Relaxed structures: I4/mcm KN3(100) on P63/mmc MoTe2(0001)

1 cell of KN3(100) on 4 of MoTe2(0001), with [010] along [1-100]; the film is strained by +2.7% and +1.4% in the plane and +0.4% along its normal. The learned potential PET-MAD placed the film on the substrate, for up to three pairs of terminations. DFT then relaxed up to 6 Å on each side of the interface, with the rest of the substrate held and the rest of the film rigid, and the same atoms of each slab alone.

The interface (12 K, 16 Mo, 36 N and 32 Te atoms), relaxed in r2SCAN+rVV10:
96
Lattice="0 6.1415 0 -7.0916 0 0 0 0 57.6" pbc="T T F"
Te -5.324 1.024 6.757
Te -1.778 1.024 6.757
Te -3.551 4.094 6.757
Te -0.005 4.094 6.757
Mo -3.553 2.048 8.547
Mo -0.007 2.048 8.547
Mo -5.326 5.119 8.547
Mo -1.78 5.119 8.547
Te -5.325 1.024 10.341
Te -1.779 1.024 10.341
Te -3.552 4.094 10.341
Te -0.006 4.094 10.341
Te -3.546 2.047 13.819
Te 0 2.047 13.819
Te -5.319 5.118 13.819
Te -1.773 5.118 13.819
Mo -5.319 1.024 15.614
Mo -1.773 1.024 15.614
Mo -3.546 4.094 15.614
Mo 0 4.094 15.614
Te -3.546 2.047 17.409
Te 0 2.047 17.409
Te -5.319 5.118 17.409
Te -1.773 5.118 17.409
Te -5.319 1.024 20.938
Te -1.773 1.024 20.938
Te -3.546 4.094 20.938
Te 0 4.094 20.938
Mo -3.546 2.047 22.734
Mo 0 2.047 22.734
Mo -5.319 5.118 22.734
Mo -1.773 5.118 22.734
Te -5.319 1.024 24.529
Te -1.773 1.024 24.529
Te -3.546 4.094 24.529
Te 0 4.094 24.529
Te -7.08 2.038 28.024
Te -3.534 2.031 28.021
Te -5.306 5.106 28.014
Te -1.762 5.107 28.014
Mo -5.308 1.003 29.812
Mo -1.76 1.004 29.812
Mo -7.08 4.096 29.81
Mo -3.534 4.083 29.811
Te -7.079 2.049 31.595
Te -3.534 2.027 31.594
Te -5.3 5.101 31.609
Te -1.768 5.102 31.609
N -3.533 3.978 34.446
N -7.066 6.033 34.43
K -1.752 1.931 35.139
N -3.518 4.948 35.096
N -7.078 5.062 35.08
K -5.296 1.93 35.151
N -7.09 4.082 35.745
N -3.504 5.93 35.76
N -7.085 1.076 37.294
N -3.505 2.774 37.3
K -5.295 4.996 37.952
N -7.078 1.921 38.114
N -3.513 1.929 38.118
K -1.75 4.996 38.052
N -3.52 1.079 38.932
N -7.07 2.77 38.928
N -3.763 4.277 40.172
N -6.832 5.71 40.168
K -1.746 1.922 41.02
K -5.293 1.925 41.135
N -7.069 4.997 41.078
N -3.52 4.996 41.076
N -0.213 4.282 41.986
N -3.277 5.713 41.981
N -0.217 1.207 43.212
N -3.286 2.639 43.208
N -7.066 1.925 44.116
N -3.524 1.927 44.118
K -5.291 4.993 44.061
K -1.747 4.996 44.175
N -3.759 1.211 45.026
N -6.823 2.642 45.021
N -3.514 4.156 46.281
N -7.077 5.834 46.28
N -7.08 4.993 47.101
N -3.513 5 47.098
K -1.751 1.924 47.181
K -5.295 1.925 47.252
N -7.086 4.155 47.926
N -3.511 5.838 47.922
N -7.09 1.034 49.45
N -3.513 2.816 49.462
N -7.077 1.992 50.148
K -5.299 4.995 50.057
K -1.751 4.992 50.065
N -3.52 1.855 50.155
N -3.529 0.903 50.829
N -7.064 2.938 50.83

The strained slab of I4/mcm KN3(100) alone (12 K and 36 N atoms), relaxed in r2SCAN+rVV10:
48
Lattice="0 6.1415 0 -7.0916 0 0 0 0 30.24" pbc="T T F"
N -3.521 3.954 6.888
N -7.057 6.023 6.888
N -3.51 4.908 7.56
N -7.07 5.07 7.561
K -5.29 1.918 7.689
K -1.743 1.918 7.676
N -7.082 4.106 8.255
N -3.499 5.872 8.252
N -7.078 1.076 9.806
N -3.501 2.763 9.807
K -5.29 4.99 10.465
N -7.073 1.918 10.629
N -3.508 1.921 10.629
K -1.745 4.99 10.554
N -3.515 1.076 11.448
N -7.067 2.762 11.447
N -3.758 4.274 12.694
N -6.827 5.706 12.691
K -1.741 1.919 13.543
N -7.065 4.994 13.6
N -3.516 4.992 13.598
K -5.288 1.921 13.657
N -0.209 4.278 14.508
N -3.273 5.709 14.503
N -0.212 1.203 15.734
N -3.282 2.636 15.731
N -7.062 1.921 16.638
N -3.519 1.923 16.64
K -5.287 4.989 16.583
K -1.742 4.992 16.697
N -3.755 1.207 17.548
N -6.819 2.638 17.544
N -3.51 4.152 18.803
N -7.073 5.83 18.803
N -7.076 4.989 19.624
N -3.508 4.996 19.621
K -1.746 1.92 19.703
K -5.29 1.922 19.774
N -7.081 4.151 20.448
N -3.506 5.834 20.444
N -7.085 1.03 21.972
N -3.508 2.812 21.984
K -5.294 4.991 22.579
K -1.746 4.988 22.588
N -3.515 1.851 22.678
N -7.072 1.989 22.67
N -3.524 0.899 23.351
N -7.06 2.934 23.352
